Relaxed structures from a DFT study of the aqueous equilibrium [SnCl3(OH)(H2O)2] ⇌ [SnCl3(OH)2(H2O)]⁻ + H⁺

They can include metastable forms and fragments. Learned potentials proposed many of the starting structures.

A dissolved species (3 Cl, 5 H, 3 O and 1 Sn atoms, singlet), relaxed in B3LYP-D4 in a continuum of water:
12
pbc="F F F"
Sn 0.225 0.483 0.56
Cl -1.133 2.38 -0.044
Cl 2.346 1.645 0.442
Cl -0.158 0.672 2.939
O 0.214 0.131 -1.688
O 0.964 -1.389 0.565
O -1.72 -0.663 0.389
H 0.878 -0.518 -1.982
H 1.84 -1.409 0.984
H -2.151 -0.627 -0.484
H -1.61 -1.61 0.59
H 0.305 0.906 -2.27

A dissolved species (3 Cl, 3 H, 2 O and 1 Sn atoms, singlet), relaxed in B3LYP-D4 in a continuum of water:
9
pbc="F F F"
Sn 0.541 -0.389 0.028
Cl 0.048 -0.95 2.268
Cl -0.084 -2.048 -1.529
Cl 2.886 -0.948 0.097
O -1.633 0.275 -0.184
O 0.739 1.513 -0.488
H -2.332 -0.345 0.092
H -1.844 1.127 0.24
H 1.678 1.765 -0.524

A dissolved species (3 Cl, 5 H, 3 O and 1 Sn atoms, singlet), relaxed in B3LYP-D4 in a continuum of water:
12
pbc="F F F"
Sn 0.38 0.427 0.609
Cl -0.427 0.969 2.823
Cl 2.745 0.728 1.008
Cl 0.016 2.621 -0.322
O -1.772 0.068 -0.034
O 0.841 -0.129 -1.544
O 0.335 -1.577 0.786
H -2.003 -0.879 -0.022
H 0.826 -1.867 1.572
H 0.751 -1.084 -1.713
H 0.348 0.322 -2.253
H -2.04 0.4 -0.909

A dissolved species with 12 outer waters (3 Cl, 29 H, 15 O and 1 Sn atoms, singlet), relaxed in B3LYP-D4 in a continuum of water:
48
pbc="F F F"
Sn 0.11 1.779 0.648
Cl -0.056 2.433 2.996
Cl 2.438 2.578 0.387
Cl -0.807 3.905 -0.126
O -1.927 1.037 0.712
O 0.108 1.237 -1.419
O 0.655 -0.129 1.102
H -2.147 0.296 0.067
H 1.621 -0.297 1.199
H 0.504 0.358 -1.743
H -0.635 1.527 -2.033
H -2.239 0.697 1.613
O -1.749 1.959 -3.122
H -2.285 1.139 -3.309
H -2.372 2.622 -2.786
O -0.525 -3.913 1.892
H 0.257 -4.441 2.112
H -0.458 -3.106 2.458
O -2.734 0.002 2.981
H -2.773 0.658 3.694
H -1.94 -0.555 3.184
O -2.965 -0.4 -3.477
H -2.875 -0.702 -2.538
H -3.918 -0.394 -3.653
O 0.153 2.71 -5.012
H -0.572 2.467 -4.394
H -0.296 2.97 -5.829
O 1.204 -0.957 -2.269
H 2.114 -0.819 -1.905
H 0.794 -1.633 -1.688
O 3.65 -0.322 -1.181
H 3.591 -0.59 -0.235
H 3.552 0.643 -1.149
O -0.439 -1.457 3.157
H 0.095 -1.338 3.957
H 0.009 -0.916 2.447
O -2.554 -1.018 -0.846
H -3.295 -1.481 -0.427
H -1.747 -1.584 -0.675
O 3.893 1.293 3.048
H 3.367 1.333 3.862
H 3.425 1.882 2.426
O 3.293 -0.883 1.497
H 3.38 -1.744 1.933
H 3.599 -0.205 2.148
O -0.255 -2.229 -0.298
H -0.325 -2.958 0.361
H 0.077 -1.453 0.23

A dissolved species (3 Cl, 4 H, 3 O and 1 Sn atoms, charge -1, singlet), relaxed in B3LYP-D4 in a continuum of water:
11
pbc="F F F"
Sn -0.318 0.267 0.449
Cl -2.126 -0.773 -0.93
Cl 1.669 1.162 1.587
Cl -1.899 1.212 2.071
O -0.004 -1.51 1.38
O -0.259 1.856 -0.815
O 1.164 -0.644 -1.116
H -0.709 -2.128 1.125
H -1.013 1.802 -1.425
H 1.806 -1.265 -0.73
H 1.689 0.022 -1.593

A dissolved species (3 Cl, 2 H, 2 O and 1 Sn atoms, charge -1, singlet), relaxed in B3LYP-D4 in a continuum of water:
8
pbc="F F F"
Sn -0.11 -0.273 -0.093
Cl 2.064 0.933 0.155
Cl -2.333 -1.28 -0.267
Cl 0.983 -2.234 -0.928
O -0.376 -0.17 1.893
O -0.683 1.085 -1.456
H 0.412 0.225 2.304
H 0.044 1.713 -1.609

A dissolved species (3 Cl, 4 H, 3 O and 1 Sn atoms, charge -1, singlet), relaxed in B3LYP-D4 in a continuum of water:
11
pbc="F F F"
Sn 0.382 0.436 -0.177
Cl 1.692 2.399 -0.851
Cl -1.647 1.761 0.354
Cl 2.223 -1.158 -0.615
O -0.858 -1.444 0.465
O 0.915 0.422 1.783
O -0.438 0.029 -1.991
H -1.635 -1.609 -0.096
H -1.19 -1.407 1.378
H 0.357 1.055 2.264
H 0.198 -0.484 -2.515

A dissolved species (3 Cl, 4 H, 3 O and 1 Sn atoms, charge -1, singlet), relaxed in B3LYP-D4 in a continuum of water:
11
pbc="F F F"
Sn -0.401 0.468 -0.025
Cl -2.34 1.948 -0.27
Cl 0.554 1.055 -2.236
Cl 1.033 2.159 1.063
O -1.244 -1.205 -0.819
O -0.917 -0.304 1.784
O 1.511 -0.881 0.204
H 1.334 -1.776 -0.135
H -0.631 0.288 2.497
H -1.201 -1.175 -1.787
H 2.301 -0.577 -0.277

A dissolved species with 12 outer waters (3 Cl, 28 H, 15 O and 1 Sn atoms, charge -1, singlet), relaxed in B3LYP-D4 in a continuum of water:
47
pbc="F F F"
Sn 0.903 1.83 -0.872
Cl -0.775 3.59 -1.373
Cl 1.507 1.61 -3.306
Cl 2.754 3.408 -0.563
O -0.452 0.303 -1.097
O 0.544 1.864 1.129
O 2.441 0.263 -0.58
H 2.056 -0.651 -0.628
H -0.408 1.745 1.349
H -0.782 0.15 -2.008
H 3.022 0.297 0.245
O 1.701 0.485 3.071
H 1.253 0.988 2.33
H 1.178 -0.345 3.186
O -3.814 -1.242 -1.84
H -4.052 -2.179 -1.906
H -3.354 -1.152 -0.968
O 0.907 -1.973 -0.842
H 0.295 -1.186 -0.883
H 0.971 -2.218 -1.79
O -2.05 1.389 2.111
H -2.265 0.579 1.589
H -2.726 2.035 1.86
O 0.77 -1.796 -3.676
H -0.14 -1.42 -3.638
H 1.333 -1.003 -3.681
O -1.716 -0.561 -3.51
H -1.845 0.356 -3.837
H -2.513 -0.797 -2.978
O -0.687 -2.946 1.145
H -0.907 -3.889 1.122
H -0.067 -2.787 0.391
O -2.338 -0.776 0.441
H -1.632 -0.338 -0.109
H -1.904 -1.596 0.762
O 1.623 2.033 5.334
H 1.663 1.46 4.528
H 2.396 1.775 5.857
O -1.594 2.126 -4.284
H -0.621 2.055 -4.271
H -1.779 2.628 -3.471
O 0.233 -1.811 3.479
H -0.1 -2.24 2.653
H -0.566 -1.57 3.972
O 3.917 0.21 1.592
H 3.171 0.286 2.249
H 4.451 1.01 1.716
